Relaxed structures from a DFT study of Sb on O's site at the prismatic stacking fault on (11-20) in ZnO (P63mc)

They can include metastable forms and reference structures, such as a clean host or a free molecule. Learned potentials proposed many of the starting structures, and made any amorphous part.

A guest at one site (O119SbZn120, charge -1), relaxed in r2SCAN:
240
Lattice="10.4233 0 0 0 11.2085 0 -2.6058 0 24.4823" pbc="T T T"
Zn 2.583 4.684 0.633
O 3.218 6.544 0.648
Zn -0.02 0.933 0.673
O 3.218 0.934 0.659
Zn 5.193 0.935 0.694
O 8.428 0.933 0.672
O 0.608 4.679 0.652
O 5.824 4.676 0.677
Zn 7.797 4.676 0.676
Zn -0.023 6.542 0.675
Zn 5.193 6.54 0.693
O 8.426 6.541 0.679
O 0.609 10.277 0.672
Zn 2.586 10.284 0.668
O 5.823 10.278 0.686
Zn 7.797 10.277 0.69
O 3.238 3.722 2.199
O 0.617 1.869 2.276
Zn 2.595 1.871 2.284
O 5.833 1.863 2.3
Zn 7.807 1.866 2.299
Zn -0.022 3.73 2.263
Zn 5.208 3.729 2.301
O 8.43 3.733 2.274
O 0.612 7.475 2.279
Zn 2.589 7.492 2.258
O 5.83 7.478 2.293
Zn 7.804 7.472 2.308
Zn -0.015 9.339 2.292
Zn 5.199 9.344 2.313
O 8.434 9.337 2.291
O 3.223 9.35 2.267
Zn 2.609 4.673 3.789
O 3.238 6.533 3.833
Zn -0.001 0.932 3.9
Zn 5.206 0.938 3.936
O 8.446 0.93 3.898
O 3.235 0.95 3.882
O 0.635 4.668 3.853
O 5.833 4.66 3.904
Zn 7.8 4.662 3.908
Zn -0.013 6.523 3.899
Zn 5.214 6.528 3.918
O 8.437 6.529 3.909
O 0.621 10.273 3.895
Zn 2.6 10.309 3.883
O 5.841 10.279 3.912
Zn 7.813 10.276 3.917
O 3.254 3.741 5.366
Zn 2.608 7.508 5.42
O 3.261 9.338 5.436
O 0.678 1.838 5.504
Zn 7.794 1.857 5.529
Zn 0.02 3.683 5.452
O 8.481 3.693 5.464
O 0.634 7.471 5.487
O 5.844 7.456 5.523
Zn 7.81 7.465 5.539
Zn -0.012 9.327 5.509
Zn 5.23 9.326 5.54
O 8.441 9.334 5.519
Zn 2.666 1.87 5.56
O 5.823 1.86 5.554
Zn 5.228 3.752 5.584
Zn 2.485 4.814 6.853
O 3.261 6.638 7.023
O 3.262 0.762 7.063
Zn 0.023 0.86 7.074
O 8.487 0.897 7.087
O 0.505 4.693 7.051
O 6.091 4.683 7.072
Zn 8.055 4.688 7.11
Zn 5.234 6.45 7.142
Zn 0.022 6.59 7.148
Zn 2.628 10.127 7.111
O 0.649 10.203 7.137
Zn 5.232 0.921 7.205
O 8.483 6.605 7.164
O 5.85 10.235 7.162
Zn 7.816 10.26 7.155
O 3.257 9.257 8.743
Zn 2.504 1.444 8.769
O 0.527 1.721 8.766
O 6.093 1.737 8.776
Zn 8.059 1.817 8.778
Zn 0.215 3.708 8.787
Zn 5.814 3.719 8.813
O 8.571 3.736 8.778
O 0.688 7.449 8.773
Zn 2.674 7.356 8.763
O 5.849 7.412 8.762
Zn 7.816 7.476 8.803
Zn 0.03 9.309 8.785
Zn 5.226 9.285 8.785
O 8.478 9.346 8.769
Sb 3.363 3.729 8.865
Zn 5.257 0.918 10.31
O 3.301 0.683 10.37
Zn 0.059 0.876 10.424
O 8.525 0.937 10.429
Zn 8.121 4.689 10.416
Zn 5.229 6.536 10.382
Zn 0.049 6.681 10.426
O 8.517 6.713 10.439
Zn 2.661 9.973 10.441
O 0.681 10.102 10.433
O 5.898 10.141 10.395
Zn 7.86 10.202 10.389
O 0.462 4.684 10.482
O 6.151 4.685 10.478
O 3.277 6.842 10.538
Zn 2.431 4.85 10.765
Zn 2.675 0.873 12.221
O 5.856 0.967 12.225
Zn 5.274 4.685 12.245
Zn 5.242 10.2 12.245
O 0.701 0.933 12.277
Zn 7.824 0.944 12.257
Zn 7.801 6.634 12.273
O 0.714 6.68 12.305
O 5.852 6.671 12.286
O 3.276 10.104 12.321
Zn 0.024 10.188 12.287
O 8.481 10.192 12.278
Zn 0.019 4.744 12.394
O 8.5 4.716 12.36
Zn 2.694 6.825 12.385
O 3.314 4.849 12.5
Zn 0.016 1.876 13.814
O 3.233 1.855 13.817
Zn 5.215 1.879 13.802
O 8.458 1.866 13.845
O 0.656 3.738 13.908
Zn 2.635 3.735 13.901
O 5.84 3.746 13.863
Zn 7.812 3.731 13.857
Zn -0.008 7.5 13.9
Zn 5.231 7.513 13.897
O 8.45 7.485 13.905
Zn 7.822 9.347 13.878
O 0.626 9.362 13.927
O 5.857 9.381 13.898
Zn 2.594 9.385 13.962
O 3.269 7.553 14.05
O 0.617 0.969 15.477
Zn 2.591 0.976 15.465
O 5.829 0.975 15.463
Zn 7.803 0.952 15.463
Zn -0.015 4.672 15.506
Zn 5.202 4.681 15.472
O 8.438 4.66 15.5
O 0.616 6.536 15.512
Zn 2.592 6.509 15.548
O 5.842 6.542 15.511
Zn 7.813 6.523 15.492
Zn -0.022 10.32 15.51
Zn 5.205 10.317 15.49
O 8.432 10.298 15.504
O 3.233 4.658 15.552
O 3.233 10.334 15.553
Zn -0.021 1.88 17.09
O 3.219 1.878 17.104
Zn 5.194 1.885 17.081
O 8.427 1.874 17.093
O 0.611 3.741 17.122
Zn 2.585 3.736 17.141
O 5.824 3.748 17.103
Zn 7.795 3.738 17.102
Zn -0.017 7.49 17.105
O 3.218 7.488 17.147
Zn 5.192 7.486 17.101
O 8.431 7.483 17.106
Zn 2.591 9.35 17.121
Zn 7.796 9.345 17.096
O 0.613 9.353 17.108
O 5.821 9.354 17.102
O 0.607 0.94 18.706
Zn 2.584 0.938 18.708
O 5.817 0.944 18.703
Zn 7.792 0.938 18.699
Zn -0.028 4.686 18.716
O 3.216 4.684 18.745
Zn 5.19 4.684 18.708
O 8.421 4.682 18.716
O 0.606 6.547 18.72
Zn 2.582 6.545 18.741
O 5.819 6.549 18.722
Zn 7.792 6.546 18.71
Zn -0.025 10.287 18.715
O 3.215 10.287 18.738
Zn 5.189 10.286 18.712
O 8.423 10.283 18.716
O -2.003 1.874 20.316
Zn -0.026 1.876 20.316
O 3.21 1.874 20.327
Zn 5.185 1.876 20.317
O 0.605 3.738 20.319
Zn 2.58 3.736 20.342
O 5.814 3.74 20.323
Zn 7.788 3.738 20.319
O -2.003 7.483 20.326
Zn -0.029 7.486 20.324
O 3.212 7.486 20.349
Zn 5.186 7.484 20.33
O 0.604 9.348 20.325
Zn 2.58 9.347 20.34
O 5.816 9.349 20.328
Zn 7.79 9.347 20.323
O 0.605 0.939 21.925
Zn 2.58 0.939 21.942
O 5.815 0.94 21.931
Zn 7.79 0.938 21.929
O -2.004 4.679 21.926
Zn -0.029 4.681 21.921
O 3.211 4.678 21.946
Zn 5.185 4.678 21.935
O 0.604 6.542 21.928
O 5.814 6.543 21.941
Zn 7.789 6.542 21.934
O -2.003 10.283 21.935
Zn -0.027 10.287 21.934
O 3.211 10.285 21.95
Zn 5.185 10.284 21.941
Zn 2.58 6.54 21.953
O -2 1.873 23.539
Zn -0.023 1.874 23.542
O 0.61 3.734 23.514
O 5.816 3.736 23.541
Zn 7.789 3.735 23.535
O -2.002 7.481 23.54
Zn -0.026 7.486 23.535
O 0.608 9.346 23.535
O 5.816 9.344 23.549
Zn 7.791 9.344 23.548
O 3.212 1.871 23.553
Zn 5.187 1.872 23.551
Zn 2.583 3.736 23.559
O 3.212 7.481 23.557
Zn 5.186 7.48 23.556
Zn 2.583 9.344 23.563

A guest at one site (O119SbZn120, charge -1), relaxed in r2SCAN:
240
Lattice="10.4233 0 0 0 11.2085 0 -2.6058 0 24.4823" pbc="T T T"
Zn -0.033 0.942 0.681
O 3.208 0.943 0.666
Zn 5.183 0.942 0.704
O 8.417 0.942 0.689
O 0.597 4.688 0.667
Zn 2.573 4.696 0.659
O 5.812 4.687 0.683
Zn 7.786 4.686 0.684
Zn -0.033 6.553 0.687
O 3.206 6.557 0.68
Zn 5.183 6.551 0.699
O 8.415 6.551 0.69
O 0.599 10.287 0.679
Zn 2.576 10.29 0.684
O 5.811 10.286 0.693
Zn 7.788 10.285 0.692
O 0.602 1.895 2.277
Zn 2.578 1.905 2.262
O 5.82 1.893 2.297
Zn 7.793 1.891 2.301
Zn -0.031 3.759 2.29
O 3.213 3.765 2.263
Zn 5.19 3.758 2.309
O 8.419 3.757 2.297
O 0.603 7.496 2.289
Zn 2.579 7.507 2.289
O 5.815 7.495 2.301
Zn 7.791 7.492 2.308
Zn -0.026 9.361 2.305
O 3.211 9.368 2.296
Zn 5.187 9.36 2.32
O 8.422 9.358 2.304
O 3.229 0.966 3.848
Zn -0.023 0.963 3.899
Zn 5.202 0.959 3.924
O 8.428 0.96 3.908
O 0.606 4.704 3.887
Zn 2.581 4.73 3.858
O 5.824 4.703 3.906
Zn 7.798 4.696 3.922
Zn -0.023 6.568 3.918
O 3.217 6.591 3.901
Zn 5.195 6.568 3.934
O 8.426 6.563 3.917
O 0.61 10.306 3.905
Zn 2.588 10.321 3.912
O 5.828 10.3 3.92
Zn 7.804 10.301 3.926
Zn 2.612 1.942 5.433
O 3.229 3.805 5.45
O 0.636 1.907 5.489
O 5.826 1.904 5.519
Zn 7.797 1.9 5.536
Zn -0.013 3.767 5.519
Zn 5.204 3.775 5.546
O 8.437 3.763 5.527
O 0.616 7.51 5.515
O 5.834 7.505 5.535
Zn 7.808 7.501 5.545
Zn 2.592 7.566 5.506
Zn -0.009 9.375 5.537
O 3.235 9.417 5.522
O 8.439 9.366 5.531
Zn 5.208 9.372 5.554
O 3.261 0.989 7.015
Zn 2.594 4.857 7.007
Zn -0.002 0.923 7.081
O 8.464 0.933 7.099
O 0.621 4.73 7.098
O 5.858 4.705 7.138
O 3.247 6.7 7.121
O 0.664 10.287 7.136
Zn 5.243 0.976 7.181
Zn 7.821 4.705 7.158
Zn -0.008 6.591 7.153
Zn 5.215 6.56 7.17
O 8.443 6.58 7.153
Zn 2.643 10.33 7.176
O 5.832 10.295 7.168
Zn 7.806 10.297 7.161
Zn 2.507 2.055 8.456
O 3.269 3.937 8.535
O 0.531 1.899 8.688
O 6.06 1.895 8.694
O 8.502 9.356 8.74
Zn 8.022 1.895 8.775
Zn 5.218 3.696 8.765
Zn 0.055 3.808 8.763
O 8.508 3.801 8.76
O 0.661 7.496 8.764
Zn 2.642 7.54 8.819
O 5.853 7.501 8.781
Zn 7.828 7.502 8.797
Zn 0.058 9.37 8.782
O 3.249 9.43 8.821
Zn 5.222 9.376 8.821
O 5.897 4.629 10.344
Zn 0.167 0.993 10.419
Zn 5.65 0.99 10.408
O 8.574 0.969 10.405
Zn 2.688 4.565 10.359
O 0.695 4.664 10.364
Zn 7.858 4.652 10.365
Zn 0.048 6.597 10.366
O 3.274 6.583 10.37
Zn 5.242 6.567 10.37
O 8.497 6.62 10.383
O 0.698 10.216 10.396
O 5.971 10.199 10.4
Zn 7.937 10.206 10.378
Zn 2.676 10.468 10.396
Sb 3.336 1.875 10.778
Zn 0.069 4.628 12.235
Zn 5.227 4.595 12.211
O 8.511 4.596 12.237
O 0.652 6.615 12.25
Zn 2.626 6.596 12.241
O 5.895 6.57 12.242
Zn 0.042 10.079 12.247
O 8.516 10.081 12.244
Zn 8.064 0.874 12.334
O 3.273 4.718 12.337
Zn 7.859 6.559 12.25
O 3.271 10.101 12.317
Zn 5.242 10.247 12.263
O 0.481 0.831 12.424
O 6.113 0.853 12.393
Zn 2.423 0.699 12.743
Zn 5.224 1.797 13.82
Zn 2.665 3.663 13.826
O 5.838 3.693 13.829
Zn 7.81 3.707 13.808
Zn 5.219 7.425 13.832
Zn 7.795 9.287 13.848
O 8.478 1.867 13.945
O 0.668 3.731 13.85
Zn -0.003 7.429 13.869
O 3.251 7.401 13.901
O 8.449 7.423 13.88
Zn 2.625 9.234 13.925
O 0.652 9.284 13.911
O 5.831 9.296 13.878
Zn 0.009 1.892 13.964
O 3.261 1.808 14.132
Zn 5.199 4.621 15.443
O 5.827 0.9 15.519
Zn 7.79 0.895 15.498
Zn -0.006 4.638 15.463
O 3.229 4.608 15.504
O 8.441 4.627 15.464
O 0.622 6.499 15.497
Zn 2.6 6.458 15.486
O 5.828 6.492 15.479
Zn 7.799 6.484 15.477
O 3.227 10.215 15.537
Zn 5.206 10.247 15.478
O 8.429 10.236 15.474
Zn -0.021 10.25 15.481
O 0.628 0.896 15.563
Zn 2.598 0.863 15.687
Zn -0.032 1.848 17.141
Zn 5.203 1.846 17.109
O 8.422 1.839 17.122
O 0.608 3.708 17.099
Zn 2.59 3.703 17.107
O 5.828 3.713 17.09
Zn 7.803 3.708 17.074
Zn -0.022 7.442 17.089
O 3.216 7.422 17.106
Zn 5.192 7.435 17.076
O 8.425 7.44 17.092
O 0.603 9.308 17.111
Zn 2.579 9.278 17.13
O 5.821 9.302 17.107
Zn 7.797 9.307 17.085
O 3.235 1.854 17.238
O 5.817 0.904 18.739
Zn 7.788 0.904 18.723
Zn 5.186 4.648 18.693
O 8.421 4.649 18.702
Zn -0.026 4.652 18.699
O 3.211 4.65 18.73
O 0.603 6.517 18.719
Zn 2.58 6.509 18.72
O 5.814 6.515 18.714
Zn 7.789 6.514 18.703
Zn -0.031 10.247 18.712
O 3.208 10.239 18.738
Zn 5.186 10.248 18.705
O 8.417 10.247 18.71
O 0.6 0.902 18.752
Zn 2.574 0.891 18.798
O -2.01 1.858 20.334
Zn -0.036 1.861 20.341
Zn 5.184 1.857 20.333
O 0.599 3.723 20.325
Zn 2.578 3.721 20.335
O 5.81 3.724 20.326
Zn 7.785 3.724 20.313
O -2.009 7.457 20.321
Zn -0.033 7.458 20.32
O 3.206 7.454 20.335
Zn 5.182 7.456 20.317
O 0.598 9.321 20.338
Zn 2.574 9.314 20.349
O 5.809 9.322 20.336
Zn 7.784 9.322 20.324
O 3.21 1.86 20.382
Zn 7.782 0.925 21.944
O -2.01 4.667 21.928
Zn -0.034 4.67 21.926
O 3.204 4.668 21.947
Zn 5.179 4.666 21.932
O 0.597 6.533 21.942
Zn 2.574 6.53 21.95
O 5.808 6.532 21.945
Zn 7.783 6.532 21.937
O -2.011 10.268 21.936
Zn -0.035 10.269 21.939
Zn 5.179 10.268 21.94
O 0.596 0.923 21.951
Zn 2.571 0.92 21.978
O 5.809 0.925 21.955
O 3.203 10.266 21.955
O -2.011 1.876 23.547
Zn -0.036 1.879 23.546
O 0.598 3.741 23.541
Zn 7.782 3.741 23.546
O -2.01 7.477 23.546
Zn -0.034 7.481 23.546
O 3.206 1.876 23.572
Zn 5.18 1.875 23.558
Zn 2.575 3.74 23.562
O 5.807 3.741 23.554
O 3.203 7.476 23.557
Zn 5.179 7.476 23.553
O 0.597 9.343 23.557
Zn 2.573 9.339 23.572
O 5.808 9.342 23.562
Zn 7.783 9.342 23.556

A guest at one site (O119SbZn120, charge -1), relaxed in r2SCAN:
240
Lattice="10.4233 0 0 0 11.2085 0 -2.6058 0 24.4823" pbc="T T T"
Zn -0.033 0.931 0.681
O 3.204 0.937 0.67
Zn 5.181 0.931 0.7
O 8.415 0.93 0.682
O 0.597 4.675 0.669
Zn 2.572 4.681 0.671
O 5.81 4.672 0.694
Zn 7.785 4.672 0.69
Zn -0.034 6.54 0.693
O 3.205 6.544 0.674
Zn 5.181 6.538 0.708
O 8.413 6.538 0.692
O 0.597 10.274 0.679
Zn 2.574 10.283 0.677
O 5.81 10.274 0.691
Zn 7.786 10.273 0.697
O 0.603 1.87 2.281
Zn 2.581 1.879 2.294
O 5.818 1.866 2.303
Zn 7.794 1.866 2.31
Zn -0.031 3.735 2.287
O 3.217 3.738 2.259
Zn 5.19 3.733 2.321
O 8.418 3.734 2.292
O 0.601 7.475 2.296
Zn 2.577 7.492 2.289
O 5.818 7.475 2.309
Zn 7.794 7.47 2.322
Zn -0.026 9.339 2.306
Zn 5.19 9.341 2.322
O 8.422 9.337 2.301
O 3.213 9.353 2.278
Zn -0.015 0.932 3.908
Zn 5.198 0.934 3.937
O 8.433 0.928 3.908
O 3.224 0.961 3.896
O 0.619 4.674 3.877
Zn 2.596 4.695 3.861
O 5.811 4.669 3.923
Zn 7.783 4.67 3.918
Zn -0.017 6.536 3.929
Zn 5.194 6.54 3.943
O 8.429 6.533 3.924
O 3.218 6.558 3.882
O 0.613 10.276 3.906
Zn 2.592 10.311 3.894
O 5.831 10.276 3.922
Zn 7.805 10.271 3.932
O 0.648 1.852 5.505
Zn 2.629 1.89 5.55
O 5.827 1.86 5.546
Zn 7.801 1.85 5.548
Zn -0.027 3.699 5.472
O 8.432 3.707 5.489
O 3.235 3.762 5.455
O 0.627 7.482 5.519
Zn 2.608 7.542 5.494
O 5.839 7.463 5.545
Zn -0.006 9.342 5.537
O 8.444 9.333 5.53
O 3.249 9.389 5.476
Zn 5.216 3.741 5.586
Zn 7.809 7.466 5.562
Zn 5.22 9.334 5.561
Zn 2.488 4.755 6.97
Zn 0.03 0.893 7.116
O 3.27 0.924 7.124
O 8.482 0.899 7.119
O 0.501 4.685 7.063
O 5.968 4.65 7.137
Zn 7.937 4.681 7.139
O 3.25 6.615 7.059
Zn 2.627 10.274 7.132
Zn 5.246 0.92 7.19
Zn 5.218 6.471 7.168
Zn 0.017 6.58 7.17
O 8.469 6.576 7.176
O 0.644 10.231 7.161
O 5.868 10.248 7.173
Zn 7.841 10.249 7.176
O 0.639 1.781 8.737
O 8.513 3.715 8.747
O 3.246 9.292 8.664
Zn 2.659 1.78 8.805
O 6.021 1.787 8.781
Zn 7.991 1.829 8.793
Zn 0.111 3.705 8.759
Zn 2.709 7.336 8.848
O 0.698 7.422 8.816
O 5.873 7.414 8.776
Zn 7.835 7.449 8.836
Zn 0.091 9.299 8.81
Zn 5.202 9.266 8.774
O 8.53 9.321 8.777
Zn 5.59 3.716 8.873
Sb 3.18 4.267 9.314
O 3.342 0.708 10.296
Zn 5.28 0.893 10.318
Zn 0.124 0.916 10.397
O 8.577 0.913 10.409
Zn 0.066 6.499 10.389
Zn 5.186 6.596 10.422
O 5.905 10.131 10.385
Zn 7.855 10.198 10.352
O 6.16 4.647 10.493
Zn 8.133 4.622 10.453
O 8.523 6.677 10.464
Zn 2.786 9.866 10.457
O 0.74 10.175 10.476
O 0.147 4.474 10.593
O 3.407 7.456 10.673
Zn 1.807 3.494 11.261
O 0.979 1.763 11.973
Zn -0.056 9.806 12.141
Zn 2.774 0.917 12.173
O 5.895 0.941 12.234
Zn 7.859 0.933 12.232
Zn 5.181 4.601 12.197
Zn 2.672 6.531 12.186
Zn 5.253 10.176 12.239
O 5.805 6.578 12.319
Zn 7.741 6.6 12.274
O 0.679 6.655 12.278
O 8.476 10.143 12.256
O 3.278 10.21 12.346
O 3.18 4.611 12.433
O 8.401 4.708 12.441
Zn -0.118 4.839 12.55
Zn 0.073 1.942 13.729
Zn 5.223 1.843 13.812
O 8.514 1.839 13.817
O 3.254 1.831 13.859
O 5.793 3.719 13.868
Zn 7.758 3.684 13.908
O 3.188 7.421 13.926
Zn 0.006 7.458 13.91
Zn 5.144 7.459 13.878
O 8.456 7.464 13.895
O 0.624 9.35 13.853
Zn 2.615 9.276 13.883
O 5.828 9.324 13.883
Zn 7.789 9.306 13.872
Zn 2.646 3.71 14.04
O 0.654 3.81 13.997
Zn 7.825 0.927 15.436
O 0.611 0.959 15.379
Zn -0.026 10.304 15.449
Zn 2.594 0.9 15.452
O 5.848 0.93 15.464
O 8.403 4.643 15.534
Zn 5.212 4.668 15.488
O 0.598 6.542 15.538
Zn 2.578 6.505 15.522
O 5.821 6.535 15.508
Zn 7.79 6.516 15.48
O 3.214 10.252 15.506
Zn 5.189 10.28 15.475
O 8.428 10.266 15.479
Zn -0.054 4.685 15.59
O 3.245 4.664 15.626
Zn -0.013 1.848 17.037
O 3.206 1.834 17.088
O 8.432 1.846 17.075
Zn 5.187 1.851 17.069
O 5.813 3.715 17.119
Zn 7.784 3.706 17.134
Zn -0.039 7.498 17.125
O 3.203 7.468 17.138
Zn 5.178 7.469 17.104
O 8.412 7.468 17.106
Zn 2.576 9.327 17.108
O 5.81 9.338 17.097
Zn 7.785 9.333 17.085
O 0.595 9.362 17.073
O 0.605 3.71 17.159
Zn 2.579 3.698 17.179
O 0.596 0.93 18.68
Zn 2.574 0.916 18.708
O 5.809 0.926 18.702
Zn 7.786 0.923 18.689
Zn -0.037 4.671 18.745
Zn 5.18 4.664 18.718
O 8.412 4.666 18.735
O 0.593 6.537 18.727
Zn 2.572 6.526 18.735
O 5.805 6.53 18.726
Zn 7.78 6.531 18.713
Zn -0.036 10.275 18.699
O 3.202 10.263 18.727
Zn 5.178 10.268 18.708
O 8.412 10.265 18.708
O 3.206 4.664 18.77
O -2.013 1.858 20.31
Zn -0.035 1.859 20.301
O 3.198 1.855 20.325
Zn 5.176 1.859 20.316
O 0.594 3.723 20.346
O 5.804 3.725 20.338
Zn 7.778 3.722 20.339
O -2.015 7.469 20.33
Zn -0.04 7.475 20.335
O 3.198 7.469 20.349
Zn 5.173 7.469 20.334
O 0.591 9.34 20.316
Zn 2.569 9.332 20.337
O 5.803 9.335 20.328
Zn 7.779 9.334 20.321
Zn 2.569 3.719 20.366
O 0.591 0.931 21.923
Zn 2.568 0.926 21.945
O 5.803 0.929 21.935
Zn 7.78 0.928 21.93
O -2.015 4.669 21.942
Zn -0.04 4.671 21.947
Zn 5.175 4.668 21.947
O 0.592 6.535 21.943
O 5.802 6.534 21.949
Zn 7.778 6.534 21.945
O -2.015 10.271 21.935
Zn -0.039 10.275 21.932
O 3.198 10.271 21.948
Zn 5.174 10.272 21.943
O 3.2 4.668 21.965
Zn 2.569 6.532 21.96
O -2.012 1.864 23.54
Zn -0.034 1.867 23.543
O 0.596 3.73 23.547
O 0.594 9.342 23.541
O 3.199 1.863 23.555
Zn 5.176 1.863 23.555
Zn 2.571 3.729 23.578
O 5.804 3.729 23.556
Zn 7.779 3.728 23.555
O -2.014 7.474 23.552
Zn -0.037 7.479 23.554
O 3.199 7.473 23.566
Zn 5.175 7.473 23.566
Zn 2.571 9.338 23.568
O 5.804 9.339 23.555
Zn 7.78 9.339 23.555

A guest at one site (O119SbZn120, charge -1), relaxed in r2SCAN:
240
Lattice="10.4233 0 0 0 11.2085 0 -2.6058 0 24.4823" pbc="T T T"
Zn -0.027 0.934 0.707
O 3.218 0.935 0.744
Zn 5.191 0.938 0.698
O 8.423 0.936 0.703
O 0.607 4.683 0.706
Zn 2.582 4.688 0.723
O 5.818 4.68 0.705
Zn 7.792 4.68 0.694
Zn -0.026 6.544 0.694
O 3.215 6.547 0.714
Zn 5.191 6.545 0.69
O 8.423 6.544 0.695
O 0.609 10.282 0.703
Zn 2.586 10.284 0.707
O 5.819 10.28 0.697
Zn 7.793 10.28 0.691
O 0.606 1.877 2.313
Zn 2.581 1.879 2.339
O 5.817 1.875 2.316
Zn 7.79 1.876 2.308
Zn -0.027 3.739 2.308
O 3.213 3.741 2.329
Zn 5.188 3.739 2.311
O 8.421 3.74 2.308
O 0.606 7.48 2.307
Zn 2.582 7.483 2.321
O 5.817 7.478 2.311
Zn 7.791 7.48 2.303
Zn -0.025 9.342 2.307
O 3.213 9.344 2.322
Zn 5.187 9.343 2.305
O 8.423 9.343 2.307
Zn -0.027 0.928 3.912
O 3.214 0.933 3.94
Zn 5.188 0.93 3.923
O 8.422 0.932 3.914
O 0.607 4.677 3.915
Zn 2.582 4.68 3.938
O 5.817 4.673 3.926
Zn 7.791 4.677 3.919
Zn -0.026 6.538 3.912
O 3.213 6.542 3.928
Zn 5.188 6.538 3.92
O 8.422 6.54 3.914
O 0.607 10.276 3.919
Zn 2.583 10.279 3.934
O 5.817 10.274 3.923
Zn 7.792 10.277 3.919
O 0.613 1.871 5.509
O 5.819 1.866 5.533
Zn 7.792 1.874 5.524
Zn -0.023 3.73 5.522
O 3.216 3.74 5.543
Zn 5.19 3.73 5.539
O 8.425 3.736 5.526
O 0.61 7.473 5.517
Zn 2.585 7.479 5.544
O 5.82 7.469 5.533
Zn 7.794 7.477 5.529
Zn -0.021 9.333 5.531
O 3.215 9.343 5.544
Zn 5.19 9.334 5.537
O 8.426 9.34 5.527
Zn 2.587 1.876 5.55
Zn -0.02 0.918 7.105
O 3.224 0.939 7.149
Zn 5.194 0.918 7.143
O 8.431 0.935 7.122
O 0.615 4.663 7.121
O 5.826 4.657 7.149
Zn 7.798 4.675 7.141
Zn -0.018 6.52 7.121
O 3.221 6.541 7.146
Zn 5.192 6.518 7.142
O 8.432 6.535 7.129
O 0.617 10.269 7.133
O 5.826 10.264 7.145
Zn 7.799 10.283 7.143
Zn 2.587 4.679 7.159
Zn 2.591 10.287 7.161
O 0.644 1.865 8.686
O 5.841 1.856 8.745
Zn -0.002 3.718 8.747
O 8.445 3.735 8.744
O 0.641 7.473 8.702
O 5.839 7.457 8.743
O 8.452 9.333 8.733
Zn 2.616 1.871 8.791
Zn 7.811 1.87 8.753
O 3.238 3.742 8.76
Zn 5.209 3.72 8.783
Zn 2.613 7.486 8.777
Zn 7.809 7.475 8.752
Zn 0.002 9.329 8.762
Zn 5.207 9.323 8.775
O 3.236 9.353 8.765
Zn 0.026 0.908 10.242
Zn 5.243 0.941 10.344
O 8.483 0.945 10.299
O 0.665 4.646 10.289
Zn 7.837 4.634 10.345
Zn 0.016 6.612 10.303
O 8.47 6.601 10.339
O 3.282 0.976 10.36
Zn 2.632 4.646 10.364
O 5.871 4.609 10.362
O 3.277 6.603 10.355
Zn 5.24 6.574 10.357
O 0.666 10.176 10.356
Zn 2.63 10.24 10.386
O 5.88 10.179 10.362
Zn 7.849 10.195 10.358
O 0.699 1.07 12.047
O 0.687 6.643 12.136
Zn 7.861 0.931 12.173
O 5.907 0.957 12.184
O 3.262 4.619 12.224
Zn 5.221 4.645 12.239
O 8.495 4.622 12.195
Zn 0.039 4.725 12.151
Zn 2.649 6.585 12.24
O 5.871 6.604 12.218
Zn 7.834 6.569 12.215
Zn 5.215 10.242 12.241
O 8.542 10.207 12.203
Zn 2.663 0.999 12.275
O 3.248 10.224 12.257
Zn 0.1 10.291 12.28
Zn -0.121 2.094 13.473
O 8.332 1.919 13.743
O 0.671 3.896 13.739
O 3.498 1.904 13.758
Zn 5.461 1.903 13.808
Zn 2.639 3.67 13.827
O 5.884 3.823 13.847
Zn 7.844 3.815 13.835
Zn 0.031 7.358 13.799
O 8.476 7.411 13.825
Zn 5.22 7.473 13.833
O 0.666 9.2 13.778
O 5.898 9.314 13.78
Zn 7.859 9.284 13.753
O 3.252 7.447 13.851
Zn 2.637 9.347 13.895
Zn 3.19 0.919 15.476
O 5.979 0.942 15.472
Zn 8.046 0.922 15.478
Sb 0.731 0.961 15.467
Zn 0.064 4.592 15.485
O 3.224 4.63 15.47
Zn 5.192 4.691 15.474
O 8.5 4.672 15.472
O 0.638 6.498 15.463
Zn 2.613 6.504 15.469
Zn 7.832 6.529 15.469
O 5.855 6.556 15.464
Zn -0.123 9.881 15.477
O 8.32 10.135 15.465
O 3.502 10.159 15.468
Zn 5.471 10.23 15.471
Zn 2.625 9.351 17.029
Zn 5.464 1.894 17.134
Zn 2.625 3.676 17.102
O 5.878 3.817 17.093
Zn 7.84 3.823 17.104
Zn 0.022 7.33 17.129
O 3.24 7.45 17.084
O 8.465 7.413 17.111
Zn 5.209 7.463 17.088
O 3.496 1.914 17.184
O 8.314 1.924 17.209
O 0.652 3.881 17.228
O 0.653 9.173 17.165
O 5.884 9.306 17.158
Zn 7.847 9.284 17.164
Zn -0.133 2.064 17.461
Zn 2.619 0.971 18.664
O 3.235 4.672 18.73
Zn 5.2 4.674 18.718
Zn 2.625 6.543 18.71
O 5.832 6.543 18.729
Zn 7.801 6.544 18.741
O -1.923 10.26 18.738
Zn 0.068 10.295 18.672
O 3.215 10.284 18.689
Zn 5.186 10.272 18.711
O 5.875 0.899 18.785
Zn 7.836 0.893 18.801
O -1.971 4.689 18.771
Zn 0.001 4.734 18.845
O 0.656 6.56 18.811
O 0.649 0.956 18.916
O 3.228 1.872 20.349
Zn 5.194 1.868 20.34
Zn 2.609 3.738 20.334
O 5.83 3.736 20.343
O 3.235 7.492 20.339
Zn 5.207 7.487 20.331
O 5.842 9.348 20.344
Zn 2.6 9.361 20.307
Zn 7.818 9.355 20.34
O -1.973 1.88 20.4
O 0.632 3.746 20.423
Zn 7.802 3.734 20.353
O -1.984 7.487 20.354
Zn -0.006 7.526 20.367
O 0.629 9.374 20.357
Zn 0.001 1.887 20.488
Zn 5.196 4.679 21.944
Zn 2.594 6.553 21.937
O 3.228 10.279 21.948
Zn 5.201 10.281 21.944
Zn 2.604 0.938 21.951
O 5.824 0.939 21.973
Zn 7.794 0.936 21.987
O -1.993 4.684 21.972
Zn -0.017 4.704 22
O 3.222 4.686 21.962
O 5.828 6.544 21.954
Zn 7.802 6.548 21.953
O 0.618 6.562 21.98
O -1.987 10.286 21.968
Zn -0.008 10.287 21.961
O 0.635 0.928 22.067
O -1.996 1.884 23.596
Zn -0.022 1.89 23.631
O 3.219 1.881 23.58
Zn 5.191 1.881 23.571
Zn 2.589 3.745 23.563
O 5.82 3.745 23.57
Zn 7.795 3.746 23.572
O 0.613 3.75 23.606
O -1.995 7.482 23.575
Zn -0.019 7.489 23.583
O 3.217 7.482 23.568
Zn 5.191 7.481 23.557
O 0.613 9.347 23.587
Zn 2.588 9.348 23.553
O 5.824 9.344 23.569
Zn 7.799 9.345 23.567
